Relaxed structures from a DFT study of NO adsorbed on Ru/Si-terminated CsCl-type RuSi(110)

They can include metastable forms and reference structures, such as a clean host or a free molecule. Learned potentials proposed many of the starting structures, and made any amorphous part.

A slab (NORu32Si32), relaxed in rev-vdW-DF2 with the first 32 atoms held:
66
Lattice="10.1525 0 0 -3.3842 9.5719 0 0 0 22.5" pbc="T T F"
Ru 0.846 1.196 6
Si 3.384 1.196 6
Ru 5.922 1.196 6
Si 8.46 1.196 6
Si 0 3.59 6
Ru 2.538 3.59 6
Si 5.076 3.59 6
Ru 7.614 3.59 6
Ru -0.846 5.982 6
Si 1.692 5.982 6
Ru 4.23 5.982 6
Si 6.768 5.982 6
Si -1.692 8.375 6
Ru 0.846 8.375 6
Si 3.384 8.375 6
Ru 5.922 8.375 6
Si 0 0 8.072
Ru 2.538 0 8.072
Si 5.076 0 8.072
Ru 7.614 0 8.072
Ru -0.846 2.393 8.072
Si 1.692 2.393 8.072
Ru 4.23 2.393 8.072
Si 6.768 2.393 8.072
Si -1.692 4.786 8.072
Ru 0.846 4.786 8.072
Si 3.384 4.786 8.072
Ru 5.922 4.786 8.072
Ru -2.538 7.179 8.072
Si 0 7.179 8.072
Ru 2.538 7.179 8.072
Si 5.076 7.179 8.072
Ru 0.855 1.201 10.095
Ru 5.917 1.201 10.08
Ru 7.616 3.599 10.095
Ru 4.228 5.973 10.095
Ru 0.838 8.37 10.095
Ru 5.928 8.372 10.08
Si 3.39 1.193 10.181
Si 8.459 1.195 10.168
Si -0.022 3.558 10.16
Ru 2.462 3.643 10.166
Si 5.082 3.586 10.181
Ru -0.771 5.929 10.166
Si 1.714 6.014 10.161
Si 6.763 5.986 10.181
Si -1.698 8.379 10.181
Si 3.385 8.377 10.168
Ru 2.539 0 12.133
Ru 7.614 0 12.1
Ru 4.223 2.398 12.114
Ru 9.302 2.386 12.12
Ru 5.922 4.786 12.133
Ru -2.531 7.174 12.114
Ru 2.543 7.185 12.121
Si 1.691 2.341 12.221
Si 3.433 4.805 12.222
Si 8.411 4.768 12.222
Si 0.001 7.232 12.222
Si 5.087 0.03 12.3
Si 6.744 2.373 12.3
Si 5.101 7.199 12.3
Si 6.758 9.542 12.3
Ru 0.843 4.787 12.484
N 0.845 4.785 14.255
O 0.842 4.783 15.419

A slab (NORu32Si32), relaxed in rev-vdW-DF2 with the first 32 atoms held:
66
Lattice="10.1525 0 0 -3.3842 9.5719 0 0 0 22.5" pbc="T T F"
Ru 0.846 1.196 6
Si 3.384 1.196 6
Ru 5.922 1.196 6
Si 8.46 1.196 6
Si 0 3.59 6
Ru 2.538 3.59 6
Si 5.076 3.59 6
Ru 7.614 3.59 6
Ru -0.846 5.982 6
Si 1.692 5.982 6
Ru 4.23 5.982 6
Si 6.768 5.982 6
Si -1.692 8.375 6
Ru 0.846 8.375 6
Si 3.384 8.375 6
Ru 5.922 8.375 6
Si 0 0 8.072
Ru 2.538 0 8.072
Si 5.076 0 8.072
Ru 7.614 0 8.072
Ru -0.846 2.393 8.072
Si 1.692 2.393 8.072
Ru 4.23 2.393 8.072
Si 6.768 2.393 8.072
Si -1.692 4.786 8.072
Ru 0.846 4.786 8.072
Si 3.384 4.786 8.072
Ru 5.922 4.786 8.072
Ru -2.538 7.179 8.072
Si 0 7.179 8.072
Ru 2.538 7.179 8.072
Si 5.076 7.179 8.072
Ru 0.847 1.186 10.09
Ru 5.891 1.177 10.145
Ru 2.542 3.579 10.088
Ru 7.609 3.563 10.09
Ru -0.857 5.965 10.081
Ru 4.217 5.979 10.075
Ru 0.828 8.357 10.068
Ru 5.924 8.371 10.079
Si 3.373 1.211 10.199
Si 8.458 1.179 10.226
Si 0.001 3.595 10.167
Si 5.075 3.591 10.199
Si 1.676 5.983 10.163
Si 6.781 5.993 10.16
Si -1.683 8.375 10.169
Si 3.391 8.377 10.182
Ru -0.791 2.427 12.132
Ru 0.843 4.79 12.117
Ru 5.941 4.857 12.093
Ru -2.511 7.197 12.116
Ru 2.516 7.167 12.092
Ru -0.835 9.553 12.13
Ru 4.236 2.455 12.189
Si 3.38 4.802 12.225
Ru 4.292 9.477 12.153
Si 10.138 0.001 12.252
Si 1.762 2.413 12.271
Si -1.668 4.836 12.336
Si 0.002 7.159 12.308
Si 5.097 7.191 12.258
Si 1.621 9.485 12.285
Si 6.985 2.629 12.37
N 5.748 1.993 13.473
O 6.008 0.496 13.6

A slab (NORu32Si32), relaxed in rev-vdW-DF2 with the first 32 atoms held:
66
Lattice="10.1525 0 0 -3.3842 9.5719 0 0 0 22.5" pbc="T T F"
Ru 0.846 1.196 6
Si 3.384 1.196 6
Ru 5.922 1.196 6
Si 8.46 1.196 6
Si 0 3.59 6
Ru 2.538 3.59 6
Si 5.076 3.59 6
Ru 7.614 3.59 6
Ru -0.846 5.982 6
Si 1.692 5.982 6
Ru 4.23 5.982 6
Si 6.768 5.982 6
Si -1.692 8.375 6
Ru 0.846 8.375 6
Si 3.384 8.375 6
Ru 5.922 8.375 6
Si 0 0 8.072
Ru 2.538 0 8.072
Si 5.076 0 8.072
Ru 7.614 0 8.072
Ru -0.846 2.393 8.072
Si 1.692 2.393 8.072
Ru 4.23 2.393 8.072
Si 6.768 2.393 8.072
Si -1.692 4.786 8.072
Ru 0.846 4.786 8.072
Si 3.384 4.786 8.072
Ru 5.922 4.786 8.072
Ru -2.538 7.179 8.072
Si 0 7.179 8.072
Ru 2.538 7.179 8.072
Si 5.076 7.179 8.072
Ru 0.858 1.189 10.087
Ru 5.935 1.203 10.082
Ru 2.528 3.607 10.105
Ru -0.83 5.96 10.149
Ru 4.209 5.998 10.086
Ru 0.844 8.37 10.089
Ru 5.904 8.386 10.076
Si 3.397 1.191 10.181
Si 8.457 1.182 10.16
Si -0.002 3.566 10.152
Si 5.069 3.591 10.162
Ru 7.64 3.601 10.165
Si 1.69 5.979 10.201
Si 6.726 6.015 10.168
Si -1.693 8.386 10.161
Si 3.379 8.375 10.178
Ru 7.619 0.018 12.121
Ru 4.279 2.393 12.118
Ru 5.838 4.794 12.119
Ru 2.514 7.183 12.13
Ru -2.566 7.275 12.112
Ru -0.827 9.548 12.13
Si 5.088 0.006 12.239
Ru -0.721 2.321 12.163
Si 1.809 2.324 12.227
Ru 0.906 4.678 12.19
Si -0.006 7.169 12.24
Si 5.062 7.188 12.245
Si 6.807 2.413 12.254
Si 3.377 4.759 12.333
Si 8.192 5 12.259
Si 0.014 0.027 12.364
N -0.784 4.047 13.27
O 0.014 4.495 14.202

A slab (NORu32Si32), relaxed in rev-vdW-DF2 with the first 32 atoms held:
66
Lattice="10.1525 0 0 -3.3842 9.5719 0 0 0 22.5" pbc="T T F"
Ru 0.846 1.196 6
Si 3.384 1.196 6
Ru 5.922 1.196 6
Si 8.46 1.196 6
Si 0 3.59 6
Ru 2.538 3.59 6
Si 5.076 3.59 6
Ru 7.614 3.59 6
Ru -0.846 5.982 6
Si 1.692 5.982 6
Ru 4.23 5.982 6
Si 6.768 5.982 6
Si -1.692 8.375 6
Ru 0.846 8.375 6
Si 3.384 8.375 6
Ru 5.922 8.375 6
Si 0 0 8.072
Ru 2.538 0 8.072
Si 5.076 0 8.072
Ru 7.614 0 8.072
Ru -0.846 2.393 8.072
Si 1.692 2.393 8.072
Ru 4.23 2.393 8.072
Si 6.768 2.393 8.072
Si -1.692 4.786 8.072
Ru 0.846 4.786 8.072
Si 3.384 4.786 8.072
Ru 5.922 4.786 8.072
Ru -2.538 7.179 8.072
Si 0 7.179 8.072
Ru 2.538 7.179 8.072
Si 5.076 7.179 8.072
Ru 0.859 1.2 10.09
Ru 5.937 1.198 10.094
Ru 7.618 3.576 10.094
Ru -0.864 5.993 10.075
Ru 0.831 8.389 10.075
Ru 5.924 8.363 10.09
Si 3.385 1.195 10.164
Si 8.481 1.182 10.187
Si -0.012 3.589 10.164
Ru 2.556 3.597 10.153
Si 5.08 3.587 10.162
Si 1.647 6.014 10.161
Ru 4.23 5.965 10.152
Si 6.769 5.982 10.165
Si -1.691 8.375 10.186
Si 3.381 8.388 10.164
Ru 2.559 0.021 12.125
Ru -0.804 2.389 12.127
Ru 0.755 4.798 12.112
Ru 7.602 7.152 12.125
Ru 2.497 7.262 12.111
Ru 4.248 9.535 12.127
Ru 4.34 2.349 12.16
Si 6.873 2.32 12.212
Ru 6 4.697 12.16
Si 3.121 4.974 12.235
Si -0.021 7.194 12.239
Si -3.369 9.562 12.24
Si 1.719 2.409 12.261
Si 5.071 7.151 12.261
Si 5.095 0.021 12.366
Si 8.449 4.761 12.364
N 4.352 4.1 13.284
O 4.519 4.002 14.522
